Relaxed structures from a DFT study of Ba on C's site in SiC (P63mc)

They can include metastable forms and reference structures, such as a clean host or a free molecule. Learned potentials proposed many of the starting structures, and made any amorphous part.

A periodic cell (BaC91Si92, charge +2, atomic moments summing to 0.9 μB), relaxed in r2SCAN:
184
Lattice="1.5389 7.9964 10.0772 10.7724 7.9964 0 -9.2335 10.6619 0" pbc="T T T"
Si 6.153 5.339 0.004
Si -4.617 7.995 0.003
Si -1.546 7.99 0.01
Si 1.542 7.99 0.011
Si 4.616 7.998 0
Si -3.081 10.657 0.007
Si -0.003 10.655 0.007
Si 3.076 10.659 0.007
Si -4.618 13.325 0.003
Si -1.542 13.326 0.004
Si 1.54 13.323 0.001
Si 4.622 13.323 0.004
Si -0.004 15.988 0
Si 3.082 15.992 0.002
Si -0.002 1.778 1.643
C 1.577 2.687 1.871
C -0.001 5.328 1.886
C 3.084 5.334 1.886
C -4.622 7.997 1.888
C -1.542 7.99 1.893
C 1.541 7.991 1.895
C 4.62 7.998 1.887
C 7.696 7.997 1.883
C -6.159 10.663 1.885
C -3.08 10.66 1.892
C -0.005 10.658 1.889
C 3.072 10.659 1.89
C 6.149 10.663 1.881
C 9.193 10.684 1.868
C -4.613 13.331 1.889
C -1.538 13.324 1.886
C 1.538 13.321 1.882
C 4.613 13.325 1.885
C 7.686 13.33 1.885
C -3.074 15.997 1.887
C -0.001 15.983 1.886
C 3.078 15.988 1.888
C 1.536 18.614 1.871
Si -1.549 4.46 2.499
Si 1.547 4.46 2.501
Si -3.085 7.112 2.517
Si -0.001 7.109 2.519
Si 3.084 7.113 2.517
Si 6.155 7.108 2.517
Si -4.617 9.771 2.518
Si -1.542 9.768 2.519
Si 1.533 9.77 2.519
Si 4.608 9.774 2.513
Si 7.673 9.771 2.498
Si -6.137 12.435 2.503
Si -3.072 12.435 2.516
Si 0 12.434 2.517
Si 3.076 12.435 2.516
Si 6.146 12.44 2.51
Si -4.608 15.11 2.513
Si -1.543 15.096 2.516
Si 1.539 15.092 2.51
Si 4.618 15.097 2.517
Si -0.014 17.752 2.499
Si 3.088 17.756 2.502
C 1.535 4.481 4.398
C -0.002 7.109 4.412
C 3.088 7.13 4.409
C 7.663 9.75 4.395
C -4.621 9.774 4.411
C -1.544 9.769 4.41
C 1.528 9.77 4.411
C 4.594 9.773 4.406
C -6.123 12.417 4.4
C -3.057 12.427 4.409
C 0.001 12.43 4.41
C 3.074 12.432 4.41
C 6.134 12.446 4.399
C 9.24 12.475 4.396
C -4.593 15.118 4.402
C -1.548 15.082 4.41
C 1.538 15.076 4.399
C 4.626 15.09 4.411
C 7.683 15.124 4.409
C -3.076 17.771 4.411
C -0.038 17.752 4.396
C 3.111 17.761 4.399
Ba 1.565 20.445 4.401
Si -1.544 7.999 5.034
Si 1.538 8 5.034
Si 4.623 8.006 5.035
Si -3.078 10.654 5.037
Si -0.008 10.657 5.031
Si 3.06 10.659 5.032
Si 6.092 10.675 5.045
Si -1.53 13.312 5.037
Si 1.537 13.308 5.034
Si 4.604 13.322 5.037
Si 7.646 13.373 5.05
Si -0.017 15.927 5.049
Si -6.108 16.042 5.047
Si -3.064 15.997 5.041
Si 6.147 16 5.042
Si 0 5.353 5.054
Si -4.548 13.341 5.051
Si 3.091 15.931 5.053
Si -1.557 18.647 5.055
Si 4.634 18.649 5.059
Si 8.531 11.069 5.334
Si -6.989 13.735 5.335
Si 1.538 17.845 5.336
C 1.538 7.995 6.92
C -3.083 10.655 6.921
C -0.007 10.662 6.918
C 3.071 10.662 6.918
C 6.134 10.652 6.938
C -4.589 13.317 6.944
C -1.536 13.322 6.922
C 1.54 13.328 6.92
C 4.617 13.323 6.924
C 10.77 13.33 6.928
C 7.687 13.353 6.944
C -6.147 16.018 6.94
C -3.076 15.991 6.928
C -0.019 15.972 6.945
C 3.096 15.973 6.947
C 6.151 15.996 6.927
C 9.228 15.991 6.917
C -4.609 18.659 6.918
C -1.541 18.654 6.932
C 4.616 18.656 6.933
C 1.538 18.659 6.98
C 0.003 21.322 6.976
C 3.072 21.321 6.973
Si -0.009 8.883 7.532
Si 3.083 8.883 7.534
Si -1.55 11.549 7.542
Si 1.532 11.553 7.534
Si 4.606 11.553 7.551
Si 7.646 11.579 7.599
Si -3.061 14.215 7.567
Si -0.003 14.198 7.565
Si 3.082 14.2 7.566
Si 6.144 14.228 7.566
Si 9.228 14.228 7.565
Si 1.538 16.822 7.603
Si -7.692 16.886 7.555
Si -4.605 16.892 7.563
Si -1.545 16.871 7.572
Si 4.622 16.874 7.573
Si 7.692 16.879 7.554
Si -3.085 19.545 7.568
Si -0.021 19.535 7.581
Si 3.095 19.534 7.58
Si 6.165 19.541 7.569
Si 1.537 22.234 7.576
Si 4.667 22.239 7.597
C 3.096 8.874 9.422
C -1.561 11.56 9.431
C 1.537 11.571 9.424
C 4.632 11.562 9.437
C 7.692 16.88 9.449
C 10.753 16.872 9.421
C 3.076 24.856 9.439
C -3.077 14.219 9.456
C -0.002 14.212 9.456
C 3.078 14.213 9.457
C 6.153 14.22 9.456
C 9.234 14.214 9.454
C -4.614 16.88 9.454
C -1.54 16.88 9.46
C 1.537 16.867 9.477
C 4.614 16.881 9.461
C -3.076 19.546 9.458
C -0.003 19.544 9.461
C 3.076 19.542 9.458
C 6.15 19.544 9.456
C -1.547 22.219 9.474
C 1.537 22.21 9.456
C 4.625 22.214 9.47
Si 1.537 7.976 10.004
Si -0.023 10.674 10.001
Si 3.095 10.672 10.003
Si -1.544 13.331 10.073
Si 1.538 13.334 10.069
Si 4.619 13.333 10.075
Si 9.226 15.989 10.065
Si -4.61 18.653 10.068
Si 7.687 18.657 10.069

A periodic cell (BaC91Si92, charge +4), relaxed in r2SCAN:
184
Lattice="1.5389 7.9964 10.0772 10.7724 7.9964 0 -9.2335 10.6619 0" pbc="T T T"
Si 6.153 5.342 0.003
Si -1.547 7.991 0.007
Si 1.545 7.992 0.007
Si -3.079 10.657 0.001
Si -0.001 10.66 0.003
Si 3.076 10.659 0.001
Si -4.611 13.324 0.002
Si 1.54 13.323 0
Si 4.624 13.322 0.003
Si 3.088 15.991 0.001
Si -0.004 1.778 1.799
C 1.556 2.676 1.866
C -0.001 5.333 1.887
C 3.081 5.331 1.885
C -4.62 7.997 1.883
C -1.542 7.994 1.889
C 1.539 7.995 1.889
C 4.617 7.997 1.882
C 7.692 7.995 1.885
C -6.155 10.661 1.886
C -3.078 10.66 1.884
C -0.002 10.66 1.883
C 3.072 10.662 1.883
C 6.151 10.663 1.881
C 9.211 10.674 1.864
C -4.615 13.329 1.887
C -1.536 13.325 1.878
C 1.538 13.323 1.88
C 4.614 13.325 1.884
C 7.688 13.327 1.883
C -3.075 15.995 1.886
C 0.001 15.987 1.882
C 3.076 15.991 1.886
C 1.537 18.637 1.865
Si -1.545 4.471 2.495
Si 1.542 4.471 2.496
Si -3.082 7.116 2.51
Si -0.001 7.119 2.516
Si 3.08 7.117 2.509
Si 6.146 7.106 2.515
Si -4.609 9.768 2.515
Si -1.539 9.772 2.515
Si 1.535 9.774 2.514
Si 4.604 9.772 2.506
Si 7.666 9.763 2.495
Si -6.131 12.428 2.498
Si -3.068 12.432 2.508
Si 0.001 12.433 2.513
Si 3.075 12.435 2.513
Si 6.146 12.44 2.506
Si -4.609 15.109 2.508
Si -1.543 15.094 2.508
Si 1.539 15.091 2.507
Si 4.623 15.097 2.509
Si -0.023 17.751 2.496
Si 3.099 17.753 2.499
C 1.537 4.48 4.397
C -0.001 7.111 4.409
C 3.084 7.139 4.403
C -4.62 9.776 4.407
C -1.54 9.772 4.407
C 1.527 9.774 4.407
C 4.585 9.769 4.401
C 7.662 9.755 4.398
C -6.125 12.421 4.4
C -3.051 12.423 4.4
C 0.003 12.432 4.407
C 3.076 12.435 4.408
C 6.143 12.442 4.403
C 9.233 12.476 4.398
C -4.602 15.114 4.403
C -1.558 15.077 4.402
C 1.539 15.083 4.404
C 4.638 15.084 4.403
C 7.687 15.135 4.403
C -0.035 17.748 4.398
C -3.078 17.772 4.41
C 3.106 17.753 4.401
Ba 1.54 20.432 4.578
Si -1.538 8.007 5.033
Si 1.534 8.008 5.03
Si 4.62 8.007 5.035
Si -3.074 10.651 5.034
Si -0.007 10.66 5.028
Si 3.054 10.662 5.029
Si 6.067 10.668 5.038
Si -4.526 13.334 5.043
Si -1.526 13.308 5.035
Si 1.538 13.305 5.035
Si 4.605 13.318 5.037
Si 7.641 13.401 5.042
Si -0.036 15.906 5.043
Si 3.112 15.91 5.044
Si -3.068 15.999 5.041
Si 6.152 16.004 5.04
Si -6.103 16.064 5.039
Si -0.002 5.364 5.054
Si -1.563 18.643 5.059
Si 4.642 18.644 5.06
Si 8.522 11.073 5.319
Si -6.976 13.745 5.321
Si 1.535 17.831 5.323
C 1.538 7.997 6.919
C -3.082 10.656 6.918
C -0.007 10.663 6.919
C 3.071 10.663 6.919
C 6.136 10.656 6.929
C -4.591 13.321 6.934
C -1.537 13.323 6.919
C 1.539 13.325 6.924
C 4.618 13.325 6.922
C 7.688 13.349 6.935
C 10.77 13.331 6.924
C -6.145 16.013 6.932
C -3.077 15.993 6.924
C -0.015 15.973 6.936
C 3.091 15.974 6.935
C 6.153 15.997 6.923
C 9.231 15.994 6.919
C -4.614 18.663 6.921
C -1.543 18.654 6.929
C 1.538 18.654 6.95
C 4.619 18.656 6.928
C -0.001 21.323 6.947
C 3.08 21.324 6.947
Si -0.006 8.887 7.53
Si 3.078 8.886 7.531
Si -1.551 11.55 7.536
Si 1.532 11.55 7.531
Si 4.605 11.557 7.544
Si -7.691 16.888 7.544
Si 7.638 11.586 7.605
Si -3.059 14.218 7.564
Si -0.003 14.194 7.563
Si 3.08 14.196 7.564
Si 6.143 14.231 7.564
Si 9.229 14.232 7.562
Si 1.538 16.81 7.61
Si -4.602 16.895 7.562
Si -1.547 16.87 7.568
Si 4.624 16.873 7.568
Si 7.693 16.881 7.553
Si -3.088 19.545 7.565
Si -0.026 19.53 7.575
Si 3.103 19.531 7.576
Si 6.168 19.541 7.564
Si 1.539 22.24 7.572
Si 4.678 22.244 7.604
C 3.08 8.884 9.436
C -1.567 11.563 9.434
C 1.536 11.553 9.438
C 4.638 11.565 9.438
C 7.693 16.882 9.447
C 10.768 16.88 9.436
C -0.001 19.545 9.449
C 3.075 19.546 9.449
C 6.149 19.546 9.45
C 1.539 22.208 9.447
C 3.078 24.851 9.436
C -3.08 14.22 9.452
C -0.002 14.212 9.454
C 3.078 14.212 9.454
C 6.155 14.221 9.452
C 9.236 14.216 9.45
C -4.616 16.885 9.453
C -1.539 16.88 9.453
C 1.537 16.871 9.474
C 4.614 16.882 9.453
C -3.076 19.549 9.452
C -1.541 22.219 9.47
C 4.624 22.214 9.468
Si 1.537 7.956 9.979
Si -0.041 10.684 9.977
Si 3.111 10.684 9.98
Si -1.546 13.337 10.071
Si 1.537 13.337 10.069
Si 4.621 13.34 10.073
Si -3.077 15.994 10.076
Si 6.154 15.996 10.073
Si 9.221 15.99 10.065
Si -4.607 18.655 10.068
Si 7.679 18.655 10.068
Si 0.002 21.32 10.076
Si 1.531 23.981 10.072

A periodic cell (BaC91Si92, charge -1, atomic moments summing to 0.4 μB), relaxed in r2SCAN:
184
Lattice="1.5389 7.9964 10.0772 10.7724 7.9964 0 -9.2335 10.6619 0" pbc="T T T"
Si 3.073 5.324 0.002
Si 6.154 5.339 0.005
Si -4.613 7.996 0.009
Si -1.538 7.992 0.002
Si 1.537 7.991 0.005
Si 4.612 7.997 0.003
Si -3.078 10.664 0.014
Si 3.081 10.661 0.009
Si -4.63 13.328 0.006
Si -1.542 13.331 0.009
Si 0.004 15.999 0.003
Si -0.001 1.777 1.602
C 1.591 2.693 1.891
C -0.004 5.325 1.883
C 3.084 5.332 1.889
C -4.623 7.999 1.894
C -1.543 7.99 1.892
C 1.542 7.987 1.894
C 4.62 7.996 1.889
C 7.698 8.002 1.876
C -6.156 10.664 1.877
C -3.079 10.665 1.899
C -0.004 10.656 1.886
C 3.071 10.658 1.893
C 6.146 10.663 1.885
C 9.18 10.692 1.894
C -4.609 13.333 1.891
C -1.536 13.326 1.891
C 1.538 13.319 1.872
C 4.613 13.326 1.884
C 7.684 13.331 1.889
C -3.067 16 1.883
C 0 15.985 1.888
C 3.08 15.986 1.882
C 1.54 18.599 1.889
Si -1.553 4.454 2.508
Si 1.545 4.452 2.512
Si -3.088 7.113 2.517
Si -0.001 7.103 2.517
Si 3.085 7.105 2.528
Si 6.163 7.11 2.517
Si -4.62 9.776 2.521
Si -1.542 9.768 2.519
Si 1.532 9.766 2.519
Si 4.609 9.771 2.514
Si 7.678 9.777 2.505
Si -6.138 12.439 2.512
Si -3.073 12.443 2.532
Si 0.002 12.434 2.515
Si 3.075 12.437 2.514
Si 6.145 12.441 2.512
Si -4.601 15.114 2.517
Si -1.534 15.102 2.53
Si 1.542 15.091 2.507
Si 4.612 15.1 2.526
Si -0.007 17.759 2.509
Si 3.087 17.755 2.509
C 1.508 4.481 4.39
C -0.006 7.109 4.41
C 3.089 7.106 4.417
C -4.617 9.776 4.414
C -1.548 9.77 4.409
C 1.528 9.766 4.41
C 4.594 9.768 4.406
C 7.653 9.754 4.404
C -6.12 12.402 4.393
C -3.066 12.441 4.42
C -0.001 12.427 4.408
C 3.075 12.427 4.407
C 6.13 12.448 4.402
C 9.229 12.488 4.404
C -4.563 15.133 4.391
C -1.521 15.093 4.421
C 1.541 15.051 4.381
C 4.609 15.095 4.418
C 7.675 15.126 4.408
C -3.069 17.775 4.41
C -0.048 17.776 4.387
C 3.128 17.765 4.39
Ba 1.587 20.405 4.38
Si -1.549 7.997 5.028
Si 1.544 7.987 5.031
Si 4.621 7.992 5.03
Si -3.08 10.668 5.039
Si -0.009 10.656 5.03
Si 3.062 10.656 5.031
Si -1.532 13.322 5.039
Si 1.536 13.309 5.026
Si 4.599 13.329 5.036
Si -3.046 15.997 5.037
Si 6.134 16 5.04
Si 0.002 5.349 5.051
Si 6.093 10.677 5.051
Si -4.596 13.368 5.074
Si 7.644 13.372 5.052
Si -6.111 15.977 5.076
Si 0.039 15.964 5.078
Si 3.046 15.963 5.073
Si -1.548 18.65 5.053
Si 4.63 18.653 5.052
Si 8.547 11.059 5.331
Si -6.957 13.756 5.355
Si 1.537 17.815 5.354
C 1.534 7.998 6.913
C -3.08 10.651 6.924
C -0.008 10.66 6.912
C 3.07 10.66 6.913
C 6.13 10.655 6.944
C -1.53 13.314 6.926
C 1.541 13.33 6.91
C 4.616 13.317 6.924
C 10.772 13.332 6.931
C 7.68 13.355 6.946
C -3.074 15.993 6.93
C 6.151 15.995 6.928
C 9.222 15.986 6.906
C -4.6 18.662 6.908
C -1.537 18.655 6.937
C 4.618 18.659 6.937
C -4.559 13.31 6.968
C -0.039 15.954 6.971
C 3.119 15.956 6.968
C -6.14 16.051 6.966
C 1.537 18.68 6.998
C -0.006 21.329 6.988
C 3.057 21.318 6.993
Si -0.014 8.879 7.526
Si 3.088 8.877 7.529
Si 1.532 11.559 7.529
Si 1.538 16.828 7.543
Si 4.666 22.242 7.537
Si -1.546 11.545 7.554
Si 4.601 11.549 7.563
Si 7.645 11.579 7.598
Si -3.05 14.213 7.574
Si -0.005 14.195 7.569
Si 3.085 14.198 7.57
Si 6.138 14.227 7.568
Si 9.228 14.224 7.563
Si -7.685 16.894 7.569
Si -4.602 16.899 7.567
Si -1.543 16.866 7.578
Si 4.62 16.873 7.575
Si 7.691 16.878 7.552
Si -3.082 19.546 7.566
Si -0.011 19.538 7.584
Si 3.087 19.544 7.583
Si 6.17 19.545 7.573
Si 1.541 22.229 7.58
C 3.119 8.86 9.396
C -1.542 11.547 9.44
C 1.536 11.592 9.398
C 4.613 11.552 9.444
C 7.686 16.879 9.448
C 10.73 16.857 9.394
C 3.075 24.877 9.448
C -3.067 14.219 9.465
C -0.002 14.21 9.461
C 3.077 14.21 9.462
C 6.149 14.218 9.459
C 9.232 14.212 9.451
C -4.603 16.881 9.459
C -1.539 16.887 9.469
C 1.539 16.864 9.461
C 4.616 16.884 9.465
C -3.07 19.548 9.457
C -0.001 19.547 9.467
C 3.081 19.542 9.464
C 6.155 19.544 9.463
C -1.551 22.219 9.478
C 1.537 22.215 9.462
C 4.631 22.219 9.452
Si 1.538 8.033 10.032
Si 0.031 10.64 10.031
Si 3.043 10.641 10.034
Si -1.537 13.318 10.075
Si 1.536 13.329 10.066
Si 9.225 15.991 10.058
Si 1.54 18.644 10.076
Si -4.608 18.654 10.063
Si 7.698 18.658 10.07
Si 3.09 21.326 10.067
Si 6.157 21.328 10.075
Si 4.619 23.992 10.07

A periodic cell (BaC91Si92, charge +1, atomic moments summing to 1.3 μB), relaxed in r2SCAN:
184
Lattice="1.5389 7.9964 10.0772 10.7724 7.9964 0 -9.2335 10.6619 0" pbc="T T T"
Si 3.078 5.337 0
Si 6.153 5.337 0
Si -4.615 7.997 0.005
Si -1.543 7.99 0.007
Si 1.539 7.991 0.008
Si 4.615 7.998 0.002
Si -3.08 10.658 0.008
Si -0.003 10.653 0.003
Si 3.077 10.659 0.007
Si -4.616 13.329 -0.001
Si -1.545 13.328 -0.001
Si 4.62 13.326 0.001
Si -0.003 15.989 0
Si 3.084 15.991 0
Si -0.003 1.777 1.661
C 1.576 2.687 1.874
C 0 5.328 1.883
C 3.083 5.334 1.888
C -4.622 7.997 1.89
C -1.542 7.99 1.893
C 1.541 7.991 1.893
C 4.62 7.999 1.889
C 7.695 7.997 1.878
C -6.158 10.663 1.883
C -3.08 10.66 1.893
C -0.004 10.657 1.887
C 3.073 10.659 1.891
C 6.15 10.663 1.882
C 9.191 10.686 1.868
C -4.613 13.332 1.887
C -1.539 13.325 1.884
C 1.538 13.319 1.879
C 4.612 13.326 1.881
C 7.686 13.33 1.885
C -3.072 15.997 1.884
C 0 15.984 1.886
C 3.078 15.988 1.886
C 1.538 18.612 1.871
Si -1.548 4.462 2.504
Si 1.545 4.461 2.505
Si -3.085 7.112 2.522
Si -0.001 7.108 2.519
Si 3.084 7.113 2.521
Si 6.156 7.108 2.517
Si -4.618 9.772 2.519
Si -1.542 9.768 2.519
Si 1.534 9.77 2.519
Si 4.611 9.774 2.519
Si 7.675 9.768 2.503
Si -6.137 12.435 2.505
Si -3.073 12.437 2.518
Si -0.001 12.434 2.515
Si 3.076 12.435 2.516
Si 6.144 12.442 2.511
Si -4.606 15.112 2.513
Si -1.541 15.097 2.519
Si 1.54 15.09 2.51
Si 4.617 15.098 2.52
Si -0.015 17.754 2.504
Si 3.09 17.755 2.506
C 1.532 4.483 4.395
C -0.001 7.109 4.412
C 3.09 7.127 4.412
C 7.667 9.745 4.393
C -4.621 9.775 4.412
C -1.544 9.767 4.41
C 1.529 9.77 4.411
C 4.601 9.777 4.411
C -6.124 12.414 4.397
C -3.06 12.43 4.41
C -0.001 12.428 4.409
C 3.072 12.43 4.41
C 6.124 12.453 4.394
C 9.244 12.481 4.392
C -4.585 15.122 4.398
C -1.54 15.084 4.412
C 1.54 15.064 4.394
C 4.621 15.092 4.413
C 7.68 15.119 4.412
C -3.074 17.773 4.411
C -0.041 17.756 4.394
C 3.116 17.76 4.396
Ba 1.525 20.423 4.456
Si -0.001 5.351 5.05
Si -1.546 7.995 5.033
Si 1.54 7.998 5.033
Si 4.625 8.008 5.035
Si -3.079 10.655 5.036
Si -0.008 10.656 5.03
Si 3.064 10.658 5.032
Si -1.531 13.314 5.036
Si 1.536 13.306 5.032
Si 4.601 13.324 5.035
Si -3.059 15.998 5.039
Si 6.146 15.997 5.04
Si 6.11 10.685 5.055
Si -4.559 13.346 5.055
Si 7.648 13.356 5.056
Si 0 15.935 5.058
Si 3.08 15.94 5.058
Si -6.108 16.03 5.052
Si -1.553 18.65 5.053
Si 4.632 18.65 5.055
Si 8.512 11.08 5.342
Si -6.977 13.743 5.339
Si 1.536 17.824 5.344
C 1.537 7.996 6.919
C 6.12 10.65 6.947
C -3.084 10.654 6.92
C -0.008 10.661 6.917
C 3.067 10.662 6.919
C -4.58 13.316 6.949
C -1.535 13.32 6.922
C 1.539 13.326 6.92
C 4.616 13.322 6.924
C 10.771 13.331 6.927
C -6.144 16.026 6.944
C -3.075 15.993 6.928
C 6.149 15.998 6.926
C 9.229 15.992 6.916
C -4.608 18.66 6.918
C -1.541 18.654 6.933
C 4.617 18.657 6.933
C 7.683 13.367 6.951
C -0.027 15.963 6.953
C 3.104 15.965 6.953
C 1.537 18.665 6.982
C 0.009 21.318 6.979
C 3.074 21.322 6.978
Si -0.008 8.883 7.532
Si 3.084 8.883 7.534
Si -1.551 11.548 7.541
Si 1.531 11.553 7.534
Si 4.602 11.551 7.554
Si 7.646 11.58 7.571
Si -3.058 14.215 7.567
Si -0.005 14.197 7.566
Si 3.083 14.198 7.567
Si 6.142 14.231 7.568
Si 9.226 14.228 7.564
Si 1.538 16.821 7.579
Si -7.69 16.887 7.555
Si -4.604 16.894 7.563
Si -1.544 16.87 7.573
Si 4.62 16.873 7.573
Si 7.691 16.878 7.552
Si -3.086 19.548 7.568
Si -0.016 19.538 7.58
Si 3.091 19.537 7.578
Si 6.166 19.543 7.568
Si 1.538 22.229 7.575
Si 4.669 22.24 7.58
C 3.096 8.874 9.423
C -1.561 11.56 9.43
C 1.536 11.569 9.424
C 4.628 11.563 9.44
C 7.691 16.88 9.447
C 10.753 16.872 9.421
C 3.077 24.857 9.44
C -3.075 14.22 9.457
C -0.002 14.21 9.457
C 3.077 14.212 9.458
C 6.15 14.221 9.458
C 9.235 14.214 9.453
C -4.611 16.881 9.455
C -1.539 16.881 9.462
C 1.537 16.866 9.468
C 4.614 16.882 9.462
C -3.075 19.547 9.459
C -0.004 19.544 9.462
C 3.077 19.542 9.459
C 6.151 19.544 9.457
C -1.548 22.22 9.463
C 1.538 22.211 9.456
C 4.626 22.215 9.463
Si 1.538 7.977 10.007
Si -0.023 10.673 10.004
Si 3.092 10.672 10.009
Si -1.543 13.33 10.074
Si 1.537 13.333 10.069
Si 9.225 15.989 10.063
Si -4.609 18.654 10.068
Si 7.687 18.656 10.07
Si 3.081 21.322 10.074

A periodic cell (BaC91Si92, charge +3, atomic moments summing to 0.4 μB), relaxed in r2SCAN:
184
Lattice="1.5389 7.9964 10.0772 10.7724 7.9964 0 -9.2335 10.6619 0" pbc="T T T"
Si 6.152 5.339 0.007
Si -4.616 7.996 0.003
Si -1.548 7.989 0.012
Si 1.545 7.991 0.012
Si 4.616 7.999 0.001
Si -3.08 10.658 0.006
Si -0.002 10.659 0.009
Si 3.078 10.659 0.006
Si -4.618 13.327 0.003
Si -1.541 13.325 0.003
Si 1.537 13.323 0.006
Si 4.626 13.322 0.008
Si 3.083 15.997 0.005
Si -0.001 1.777 1.639
C 1.575 2.687 1.876
C 0.001 5.329 1.891
C 3.085 5.335 1.888
C -4.621 7.998 1.887
C -1.542 7.993 1.893
C 1.539 7.994 1.893
C 4.62 7.999 1.887
C 7.696 7.995 1.887
C -6.159 10.663 1.893
C -3.08 10.658 1.89
C -0.003 10.659 1.889
C 3.073 10.662 1.888
C 6.149 10.664 1.883
C 9.194 10.683 1.871
C -4.613 13.329 1.892
C -1.537 13.323 1.885
C 1.538 13.322 1.886
C 4.613 13.325 1.886
C 7.687 13.33 1.886
C -3.075 15.996 1.892
C 0 15.983 1.885
C 3.077 15.988 1.89
C 1.537 18.613 1.873
Si -1.549 4.461 2.498
Si 1.551 4.461 2.495
Si -3.084 7.113 2.515
Si -0.001 7.112 2.519
Si 3.082 7.117 2.511
Si 6.152 7.108 2.518
Si -4.614 9.77 2.519
Si -1.54 9.77 2.519
Si 1.535 9.773 2.519
Si 4.608 9.774 2.512
Si 7.672 9.77 2.496
Si -6.138 12.439 2.498
Si -3.07 12.432 2.51
Si 0 12.434 2.517
Si 3.076 12.435 2.517
Si 6.147 12.441 2.51
Si -4.61 15.109 2.51
Si -1.543 15.095 2.51
Si 1.538 15.093 2.51
Si 4.621 15.097 2.512
Si -0.013 17.749 2.497
Si 3.086 17.755 2.501
C 1.545 4.477 4.408
C 0 7.109 4.412
C 3.085 7.139 4.405
C 7.668 9.748 4.399
C -4.622 9.776 4.412
C -1.541 9.771 4.41
C 1.529 9.774 4.411
C 4.592 9.773 4.406
C -6.13 12.424 4.411
C -3.055 12.422 4.404
C 0.002 12.433 4.41
C 3.074 12.435 4.411
C 6.138 12.445 4.402
C 9.241 12.475 4.399
C -4.605 15.111 4.41
C -1.557 15.079 4.406
C 1.538 15.085 4.405
C 4.633 15.088 4.407
C 7.685 15.128 4.407
C -0.032 17.745 4.405
C -3.076 17.771 4.412
C 3.106 17.759 4.407
Ba 1.506 20.431 4.384
Si -1.542 8.002 5.035
Si 1.534 8.008 5.035
Si 4.624 8.009 5.036
Si -3.075 10.649 5.038
Si -0.006 10.659 5.033
Si 3.059 10.662 5.034
Si 6.086 10.673 5.046
Si -4.528 13.335 5.047
Si -1.527 13.31 5.038
Si 1.538 13.308 5.036
Si 4.606 13.319 5.038
Si 7.646 13.383 5.05
Si -0.032 15.912 5.046
Si 3.105 15.916 5.05
Si -3.068 15.999 5.044
Si 6.152 16.001 5.043
Si -6.103 16.067 5.041
Si -0.004 5.36 5.059
Si -1.56 18.646 5.062
Si 4.638 18.644 5.068
Si 8.52 11.074 5.339
Si -7.025 13.714 5.319
Si 1.539 17.862 5.33
C 1.539 7.995 6.92
C -3.082 10.657 6.92
C -0.006 10.662 6.92
C 3.071 10.663 6.92
C 6.134 10.653 6.939
C -4.598 13.324 6.937
C -1.538 13.323 6.921
C 1.539 13.329 6.92
C 4.618 13.325 6.924
C 10.769 13.33 6.929
C 7.687 13.353 6.944
C -6.146 16.004 6.931
C -3.076 15.992 6.928
C -0.012 15.976 6.94
C 3.09 15.976 6.941
C 6.152 15.997 6.927
C 9.229 15.993 6.917
C -4.612 18.658 6.918
C -1.541 18.655 6.935
C 4.62 18.656 6.936
C 1.541 18.658 6.966
C 0.007 21.319 6.971
C 3.082 21.323 6.96
Si -0.009 8.884 7.535
Si 3.082 8.884 7.536
Si -1.548 11.549 7.544
Si 1.533 11.554 7.536
Si 4.605 11.554 7.553
Si 7.643 11.581 7.604
Si -3.059 14.219 7.568
Si -0.002 14.196 7.567
Si 3.081 14.197 7.566
Si 6.144 14.229 7.569
Si 9.227 14.231 7.567
Si 1.539 16.816 7.618
Si -7.694 16.886 7.552
Si -4.603 16.894 7.565
Si -1.545 16.873 7.572
Si 4.624 16.872 7.573
Si 7.694 16.88 7.557
Si -3.089 19.545 7.57
Si -0.022 19.534 7.582
Si 3.102 19.53 7.582
Si 6.168 19.54 7.569
Si 1.535 22.237 7.579
Si 4.676 22.242 7.62
C 3.096 8.874 9.425
C -1.561 11.56 9.432
C 1.536 11.57 9.426
C 4.632 11.562 9.439
C 10.753 16.87 9.424
C 3.078 24.855 9.435
C -3.078 14.219 9.455
C -0.002 14.213 9.457
C 3.079 14.214 9.457
C 6.154 14.221 9.457
C 9.234 14.213 9.455
C -4.615 16.882 9.456
C -1.54 16.881 9.458
C 1.537 16.871 9.481
C 4.614 16.883 9.458
C 7.691 16.881 9.451
C -3.074 19.548 9.459
C -0.001 19.544 9.458
C 3.076 19.545 9.456
C 6.151 19.547 9.454
C -1.545 22.218 9.476
C 1.539 22.208 9.454
C 4.624 22.214 9.478
Si 1.538 7.975 10.002
Si -0.025 10.674 10.001
Si 3.095 10.674 10.003
Si -1.544 13.33 10.073
Si 1.539 13.334 10.069
Si 4.62 13.334 10.074
Si 9.224 15.989 10.065
Si -4.609 18.656 10.069
Si 7.687 18.657 10.07
Si 1.535 23.985 10.074
